Relaxed structures: monolayer PbI2 on Ni(100)

The learned potential PET-MAD placed the sheet on the contact. DFT then relaxed the sheet and the contact's outer planes.

The sheet on a slab of the contact (I10Ni75Pb5), relaxed in r2SCAN+rVV10:
90
Lattice="0 7.8908 0 -11.3893 -3.9454 0 0 0 27.6951" pbc="T T F"
Ni -9.111 -3.156 6.967
Ni -6.834 -2.367 6.967
Ni -4.556 -1.578 6.967
Ni -9.871 -0.789 6.967
Ni -2.278 -0.789 6.967
Ni -7.593 0 6.967
Ni 0 0 6.967
Ni -5.315 0.789 6.967
Ni -10.63 1.578 6.967
Ni -3.037 1.578 6.967
Ni -8.352 2.367 6.967
Ni -0.759 2.367 6.967
Ni -6.074 3.156 6.967
Ni -3.796 3.945 6.967
Ni -1.519 4.734 6.967
Ni -10.63 -2.367 8.641
Ni -8.352 -1.578 8.641
Ni -6.074 -0.789 8.641
Ni -3.796 0 8.641
Ni -9.111 0.789 8.641
Ni -1.519 0.789 8.641
Ni -6.834 1.578 8.641
Ni -4.556 2.367 8.641
Ni -9.871 3.156 8.641
Ni -2.278 3.156 8.641
Ni -7.593 3.945 8.641
Ni 0 3.945 8.641
Ni -5.315 4.734 8.641
Ni -3.037 5.524 8.641
Ni -0.759 6.313 8.641
Ni -9.111 -3.156 10.398
Ni -6.834 -2.367 10.398
Ni -4.556 -1.578 10.398
Ni -9.871 -0.789 10.398
Ni -2.278 -0.789 10.398
Ni -7.593 0 10.398
Ni 0 0 10.398
Ni -5.315 0.789 10.398
Ni -10.63 1.578 10.398
Ni -3.037 1.578 10.398
Ni -8.352 2.367 10.398
Ni -0.759 2.367 10.398
Ni -6.074 3.156 10.398
Ni -3.796 3.945 10.398
Ni -1.519 4.734 10.398
Ni -10.619 -2.363 12.138
Ni -6.074 -0.787 12.112
Ni -9.128 0.773 12.143
Ni -1.532 0.789 12.134
Ni -6.834 1.588 12.139
Ni -4.548 2.361 12.132
Ni -9.845 3.148 12.138
Ni -0.008 3.947 12.134
Ni -7.595 3.954 12.121
Ni -5.314 4.709 12.141
Ni -3.029 5.524 12.138
Ni -0.757 6.322 12.14
Ni -8.346 -1.563 12.171
Ni -3.797 -0.007 12.159
Ni -2.286 3.164 12.158
Ni -6.835 -2.368 13.845
Ni -4.54 -1.511 13.805
Ni -5.302 0.774 13.84
Ni -10.629 1.594 13.81
Ni -0.808 2.334 13.829
Ni -6.078 3.168 13.845
Ni -3.776 3.921 13.843
Ni -11.356 3.951 13.785
Ni -9.882 -0.762 13.898
Ni -2.259 -0.75 13.876
Ni -7.607 -0.037 13.86
Ni -3.042 1.572 13.902
Ni -8.386 2.396 13.865
Ni -9.083 4.738 13.875
Ni -1.509 4.684 13.85
I -6.929 1.547 15.834
I -5.086 5.036 15.906
Pb -9.833 3.149 16.036
I -11.227 -1.58 16.126
Pb -8.128 -1.608 16.098
I -1.483 5.926 16.131
I -3.358 1.53 16.439
Pb -3.535 -0.789 18.633
Pb -1.351 3.481 18.715
Pb -5.497 3.142 18.788
I -8.081 4.399 19.297
I -10.127 0.61 19.369
I -1.164 0.6 19.942
I -5.927 0.44 20.122
I -3.613 4.687 20.842

The sheet on a slab of the contact (I10Ni90Pb5), relaxed in r2SCAN+rVV10:
105
Lattice="0 7.8908 0 -11.3893 -3.9454 0 0 0 29.4222" pbc="T T F"
Ni -10.63 -2.367 6.968
Ni -8.352 -1.578 6.968
Ni -6.074 -0.789 6.968
Ni -3.796 0 6.968
Ni -9.111 0.789 6.968
Ni -1.519 0.789 6.968
Ni -6.834 1.578 6.968
Ni -4.556 2.367 6.968
Ni -9.871 3.156 6.968
Ni -2.278 3.156 6.968
Ni -7.593 3.945 6.968
Ni 0 3.945 6.968
Ni -5.315 4.734 6.968
Ni -3.037 5.524 6.968
Ni -0.759 6.313 6.968
Ni -9.111 -3.156 8.64
Ni -6.834 -2.367 8.64
Ni -4.556 -1.578 8.64
Ni -9.871 -0.789 8.64
Ni -2.278 -0.789 8.64
Ni -7.593 0 8.64
Ni 0 0 8.64
Ni -5.315 0.789 8.64
Ni -10.63 1.578 8.64
Ni -3.037 1.578 8.64
Ni -8.352 2.367 8.64
Ni -0.759 2.367 8.64
Ni -6.074 3.156 8.64
Ni -3.796 3.945 8.64
Ni -1.519 4.734 8.64
Ni -10.63 -2.367 10.393
Ni -8.352 -1.578 10.393
Ni -6.074 -0.789 10.393
Ni -3.796 0 10.393
Ni -9.111 0.789 10.393
Ni -1.519 0.789 10.393
Ni -6.834 1.578 10.393
Ni -4.556 2.367 10.393
Ni -9.871 3.156 10.393
Ni -2.278 3.156 10.393
Ni -7.593 3.945 10.393
Ni 0 3.945 10.393
Ni -5.315 4.734 10.393
Ni -3.037 5.524 10.393
Ni -0.759 6.313 10.393
Ni -9.111 -3.156 12.131
Ni -6.834 -2.367 12.131
Ni -4.556 -1.578 12.131
Ni -9.871 -0.789 12.131
Ni -2.278 -0.789 12.131
Ni -7.593 0 12.131
Ni 0 0 12.131
Ni -5.315 0.789 12.131
Ni -10.63 1.578 12.131
Ni -3.037 1.578 12.131
Ni -8.352 2.367 12.131
Ni -0.759 2.367 12.131
Ni -6.074 3.156 12.131
Ni -3.796 3.945 12.131
Ni -1.519 4.734 12.131
Ni -6.075 -0.787 13.843
Ni -10.62 -2.365 13.869
Ni -8.348 -1.564 13.9
Ni -3.796 -0.005 13.889
Ni -9.129 0.772 13.873
Ni -1.532 0.791 13.864
Ni -6.834 1.586 13.865
Ni -4.549 2.361 13.863
Ni -9.847 3.15 13.866
Ni -2.286 3.163 13.887
Ni -0.007 3.945 13.863
Ni -7.594 3.953 13.85
Ni -5.314 4.71 13.868
Ni -3.03 5.525 13.866
Ni -0.757 6.323 13.869
Ni -4.539 -1.513 15.533
Ni -10.63 1.593 15.543
Ni -11.356 3.949 15.519
Ni -9.882 -0.767 15.627
Ni -2.259 -0.75 15.604
Ni -7.607 -0.036 15.588
Ni -5.303 0.773 15.567
Ni -3.045 1.572 15.633
Ni -0.807 2.336 15.558
Ni -8.386 2.391 15.591
Ni -6.079 3.168 15.576
Ni -3.777 3.924 15.572
Ni -9.082 4.736 15.606
Ni -1.51 4.686 15.577
Ni -6.832 5.521 15.575
I -6.92 1.547 17.546
I -5.082 5.039 17.63
Pb -8.128 -1.608 17.823
Pb -9.83 3.152 17.764
I -1.479 5.931 17.844
I -11.227 -1.575 17.852
I -3.354 1.539 18.167
Pb -3.533 -0.786 20.354
Pb -1.34 3.486 20.442
Pb -5.497 3.148 20.512
I -8.08 4.401 21.028
I -10.111 0.607 21.089
I -1.156 0.6 21.657
I -5.914 0.447 21.854
I -3.618 4.693 22.564
